Relaxed structures: Fm-3m SnTe(100) on Aea2 Si2CN4(100)

5 cells of SnTe(100) on 3 of Si2CN4(100), with [01-3] along [01-3]; the film is strained by +2.4% and −1.7% in the plane and +0.1% along its normal. The learned potential PET-MAD placed the film on the substrate, for up to three pairs of terminations. DFT then relaxed up to 6 Å on each side of the interface, with the rest of the substrate held and the rest of the film rigid, and the same atoms of each slab alone.

The strained slab of Fm-3m SnTe(100) alone (35 Sn and 35 Te atoms), relaxed in r2SCAN+rVV10:
70
Lattice="7.2527 6.9684 0 -7.2527 6.9684 0 0 0 32" pbc="T T F"
Te -0.045 1.817 6.518
Te -1.49 5.997 6.514
Te 2.857 7.392 6.515
Te -2.946 10.18 6.513
Te 1.406 11.57 6.513
Sn -2.724 3.221 6.606
Sn 1.628 4.611 6.606
Sn 5.978 6.003 6.607
Sn -4.17 7.398 6.612
Sn 0.177 8.793 6.606
Sn -2.849 10.182 9.549
Sn 1.504 11.575 9.549
Sn 0.055 1.821 9.552
Te -2.904 3.207 9.598
Te 1.443 4.598 9.6
Sn -1.396 6.002 9.551
Te 5.798 5.993 9.598
Te -4.356 7.386 9.6
Sn 2.954 7.395 9.552
Te -0.007 8.782 9.6
Te 0.063 1.818 12.827
Sn -2.838 3.211 12.827
Sn 1.514 4.605 12.827
Te -1.387 5.999 12.827
Sn 5.866 5.999 12.827
Sn -4.288 7.392 12.827
Te 2.964 7.392 12.827
Sn 0.063 8.786 12.827
Te -2.838 10.18 12.827
Te 1.514 11.573 12.827
Sn 0.063 1.818 16
Te -2.838 3.211 16
Te 1.514 4.605 16
Sn -1.387 5.999 16
Te 5.866 5.999 16
Te -4.288 7.392 16
Sn 2.964 7.392 16
Te 0.063 8.786 16
Sn -2.838 10.18 16
Sn 1.514 11.573 16
Te 0.063 1.818 19.173
Sn -2.838 3.211 19.173
Sn 1.514 4.605 19.173
Te -1.387 5.999 19.173
Sn 5.866 5.999 19.173
Sn -4.288 7.392 19.173
Te 2.964 7.392 19.173
Sn 0.063 8.786 19.173
Te -2.838 10.18 19.173
Te 1.514 11.573 19.173
Te -2.817 3.195 22.405
Te 1.535 4.589 22.405
Te 5.886 5.983 22.405
Te -4.267 7.376 22.405
Te 0.084 8.77 22.405
Sn 0.067 1.816 22.471
Sn -1.384 5.997 22.471
Sn 2.968 7.39 22.471
Sn -2.834 10.178 22.471
Sn 1.517 11.571 22.471
Sn -2.845 3.222 25.387
Sn 1.506 4.616 25.387
Sn 5.858 6.009 25.387
Sn -4.296 7.403 25.387
Sn 0.056 8.797 25.387
Te 0.077 1.8 25.487
Te -1.374 5.981 25.487
Te 2.978 7.375 25.487
Te -2.824 10.162 25.487
Te 1.527 11.556 25.487
